Relaxed crystal structures

ZrTi3Si2 (Fmm2), relaxed in r2SCAN:
{"group": "Fmm2", "cell": {"a": 8.977, "b": 5.026, "c": 8.743}, "sites": [["Zr", "4a", 0, 0, 0.158], ["Ti", "4a", 0, 0, 0.8476], ["Ti", "8d", 0.3456, 0, 0.0081], ["Si", "8b", 0.25, 0.25, 0.261]]}

ScTiSi (P-62m), relaxed in r2SCAN:
{"group": "P-62m", "cell": {"a": 6.976, "c": 3.836}, "sites": [["Sc", "3g", 0.5924, 0, 0.5], ["Ti", "3f", 0.247, 0, 0], ["Si", "2c", "1/3", "2/3", 0], ["Si", "1b", 0, 0, 0.5]]}

Ti8AlSi3 (P422), relaxed in r2SCAN:
{"group": "P422", "cell": {"a": 6.188, "c": 4.954}, "sites": [["Ti", "8p", 0.1553, 0.649, 0.2559], ["Al", "1a", 0, 0, 0], ["Si", "1b", 0, 0, 0.5], ["Si", "1c", 0.5, 0.5, 0], ["Si", "1d", 0.5, 0.5, 0.5]]}
